Relaxed structures: P4/nmm TaMoN(001) on Fm-3m TaN(100)

5 cells of TaMoN(001) on 5 of TaN(100), with [1-20] along [01-3]; the film is strained by +1.0% and +1.0% in the plane and −0.4% along its normal. The learned potential PET-MAD placed the film on the substrate, for up to three pairs of terminations. DFT then relaxed up to 6 Å on each side of the interface, with the rest of the substrate held and the rest of the film rigid, and the same atoms of each slab alone.

The interface (20 Mo, 50 N and 50 Ta atoms), relaxed in r2SCAN+rVV10:
120
Lattice="3.1032 6.2063 0 -6.2063 3.1032 0 0 0 40.96" pbc="T T F"
N -3.381 3.003 6.728
N -0.277 3.003 6.728
N -3.381 6.106 6.728
N -0.277 6.106 6.728
N 2.826 6.106 6.728
Ta -1.831 1.448 7.089
Ta -4.934 4.551 7.089
Ta -1.831 4.551 7.089
Ta 1.272 4.551 7.089
Ta -1.831 7.654 7.089
Ta -3.341 3.025 9.014
Ta -0.238 3.025 9.014
Ta -3.341 6.128 9.014
Ta -0.238 6.128 9.014
Ta 2.865 6.128 9.014
N -1.789 1.476 9.265
N -4.892 4.58 9.265
N -1.789 4.58 9.265
N 1.314 4.58 9.265
N -1.789 7.683 9.265
N -3.404 3.011 11.269
N -0.301 3.011 11.269
N -3.404 6.114 11.269
N -0.301 6.114 11.269
N 2.802 6.114 11.269
Ta -1.844 1.462 11.48
Ta -4.947 4.565 11.48
Ta -1.844 4.565 11.48
Ta 1.259 4.565 11.48
Ta -1.844 7.668 11.48
Ta 0 0.103 13.455
Ta -3.108 3.215 13.463
Ta 0.024 3.206 13.46
Ta -3.085 6.298 13.462
Ta 0.012 6.311 13.484
N -1.562 1.667 13.754
N -1.544 4.734 13.765
N 1.529 4.754 13.823
N -1.553 7.841 13.787
N -4.673 4.738 13.867
N -0.111 0.068 15.736
N -3.104 6.247 15.712
N -3.144 3.125 15.766
N -0.09 3.178 15.822
N -0.05 6.26 15.784
Ta -1.638 1.493 15.935
Ta 1.563 4.61 16.036
Ta -4.711 4.717 16.049
Ta -1.669 4.704 15.984
Ta -1.675 7.903 16.007
Ta 0.01 0.126 18.035
N -1.632 1.614 17.998
N -1.495 4.825 18.037
Ta 0.105 3.078 18.095
Ta -3.238 3.26 18.077
N 1.344 4.884 18.078
Ta -3.164 6.186 18.141
N -1.478 7.696 18.055
N -4.709 4.699 18.815
Ta -0.049 6.324 18.807
N -0.07 6.22 20.825
N -0.728 1.889 20.888
N 1.789 3.785 20.883
N -2.522 4.356 20.876
N -1.939 8.678 20.884
Ta -4.726 4.681 21.03
Ta -2.892 2.259 21.119
Ta -0.371 3.986 21.116
Ta 2.18 5.938 21.112
Ta -2.318 6.509 21.095
Mo -0.689 1.882 23.031
Mo 1.788 3.748 23.033
Mo -2.551 4.378 23.033
Mo -0.07 6.229 22.964
Mo -1.932 8.714 23.034
Mo -2.858 2.193 24.493
Mo -0.382 4.066 24.494
Mo -4.723 4.681 24.504
Mo 2.096 5.919 24.496
Mo -2.235 6.549 24.497
Ta -0.688 1.89 26.337
Ta 1.795 3.752 26.337
Ta -2.549 4.373 26.337
Ta -0.067 6.235 26.337
Ta -1.929 8.717 26.337
N -2.861 2.2 26.672
N -0.378 4.062 26.672
N -4.722 4.683 26.672
N 2.104 5.924 26.672
N -2.24 6.545 26.672
N -0.688 1.889 28.582
N 1.794 3.751 28.582
N -2.55 4.372 28.582
N -0.068 6.234 28.582
N -1.93 8.716 28.582
Ta -2.86 2.2 28.917
Ta -0.377 4.062 28.917
Ta -4.722 4.682 28.917
Ta 2.105 5.924 28.917
Ta -2.239 6.544 28.917
Mo -0.695 1.884 30.747
Mo 1.788 3.746 30.747
Mo -2.556 4.367 30.747
Mo -0.074 6.228 30.747
Mo -1.936 8.711 30.747
Mo -2.865 2.194 32.221
Mo -0.382 4.056 32.221
Mo -4.727 4.677 32.221
Mo 2.1 5.918 32.221
Mo -2.244 6.539 32.221
Ta -0.69 1.885 34.036
Ta 1.792 3.747 34.036
Ta -2.552 4.368 34.036
Ta -0.069 6.23 34.036
Ta -1.931 8.712 34.036
N -2.863 2.194 34.399
N -0.381 4.056 34.399
N -4.725 4.677 34.399
N 2.102 5.918 34.399
N -2.243 6.539 34.399

The slab of Fm-3m TaN(100) alone (30 N and 30 Ta atoms), relaxed in r2SCAN+rVV10:
60
Lattice="3.1032 6.2063 0 -6.2063 3.1032 0 0 0 25.6" pbc="T T F"
N -3.381 3.003 7.03
N -0.277 3.003 7.03
N -3.381 6.106 7.03
N -0.277 6.106 7.03
N 2.826 6.106 7.03
Ta -1.831 1.448 7.391
Ta -4.934 4.551 7.391
Ta -1.831 4.551 7.391
Ta 1.272 4.551 7.391
Ta -1.831 7.654 7.391
Ta -3.341 3.025 9.317
Ta -0.238 3.025 9.317
Ta -3.341 6.128 9.317
Ta -0.238 6.128 9.317
Ta 2.865 6.128 9.317
N -1.789 1.476 9.568
N -4.892 4.58 9.568
N -1.789 4.58 9.568
N 1.314 4.58 9.568
N -1.789 7.683 9.568
N -3.404 3.011 11.572
N -0.301 3.011 11.572
N -3.404 6.114 11.572
N -0.301 6.114 11.572
N 2.802 6.114 11.572
Ta -1.844 1.462 11.783
Ta -4.947 4.565 11.783
Ta -1.844 4.565 11.783
Ta 1.259 4.565 11.783
Ta -1.844 7.668 11.783
Ta -0.024 0.143 13.756
Ta -3.127 3.245 13.755
Ta -0.023 3.246 13.756
Ta -3.126 6.346 13.756
Ta -0.023 6.347 13.756
N -1.59 1.684 14.105
N -4.692 4.787 14.106
N -1.59 4.786 14.105
N 1.515 4.786 14.106
N -1.59 7.89 14.105
N -0.098 0.081 16.042
N -3.202 3.181 16.045
N -0.096 3.18 16.043
N -3.198 6.286 16.043
N -0.099 6.283 16.043
Ta -1.658 1.625 16.305
Ta -4.755 4.728 16.305
Ta -1.656 4.725 16.305
Ta 1.449 4.728 16.305
Ta -1.654 7.833 16.305
Ta -0.089 0.092 18.238
Ta -3.189 3.195 18.239
Ta -0.085 3.193 18.238
Ta -3.189 6.3 18.238
Ta -0.086 6.296 18.238
N -1.637 1.643 18.647
N -4.738 4.746 18.645
N -1.636 4.745 18.645
N 1.467 4.745 18.648
N -1.635 7.85 18.644

The strained slab of P4/nmm TaMoN(001) alone (20 Mo, 20 N and 20 Ta atoms), relaxed in r2SCAN+rVV10:
60
Lattice="3.1032 6.2063 0 -6.2063 3.1032 0 0 0 26.88" pbc="T T F"
N -0.874 1.785 6.619
N 1.609 3.647 6.619
N -2.735 4.268 6.619
N -0.253 6.13 6.619
N -2.115 8.612 6.619
Ta -3.046 2.095 7.004
Ta -0.563 3.957 7.004
Ta -4.908 4.578 7.004
Ta 1.919 5.819 7.004
Ta -2.425 6.44 7.004
Mo -0.874 1.785 8.806
Mo 1.609 3.647 8.806
Mo -2.736 4.268 8.806
Mo -0.253 6.13 8.806
Mo -2.115 8.612 8.806
Mo -3.046 2.095 10.311
Mo -0.563 3.957 10.311
Mo -4.908 4.578 10.311
Mo 1.919 5.819 10.311
Mo -2.425 6.44 10.311
Ta -0.874 1.785 12.15
Ta 1.609 3.647 12.15
Ta -2.736 4.268 12.15
Ta -0.253 6.129 12.15
Ta -2.115 8.612 12.15
N -3.047 2.095 12.485
N -0.564 3.957 12.485
N -4.909 4.577 12.485
N 1.918 5.819 12.485
N -2.426 6.439 12.485
N -0.874 1.784 14.395
N 1.608 3.646 14.395
N -2.736 4.267 14.395
N -0.254 6.129 14.395
N -2.116 8.611 14.395
Ta -3.046 2.095 14.731
Ta -0.564 3.956 14.731
Ta -4.908 4.577 14.731
Ta 1.919 5.818 14.731
Ta -2.425 6.439 14.731
Mo -0.881 1.779 16.561
Mo 1.602 3.641 16.561
Mo -2.743 4.261 16.561
Mo -0.26 6.123 16.561
Mo -2.122 8.606 16.561
Mo -3.051 2.089 18.034
Mo -0.568 3.951 18.034
Mo -4.913 4.572 18.034
Mo 1.914 5.813 18.034
Mo -2.43 6.434 18.034
Ta -0.876 1.78 19.85
Ta 1.606 3.642 19.85
Ta -2.738 4.263 19.85
Ta -0.256 6.125 19.85
Ta -2.117 8.607 19.85
N -3.049 2.089 20.213
N -0.567 3.951 20.213
N -4.911 4.572 20.213
N 1.916 5.813 20.213
N -2.429 6.434 20.213
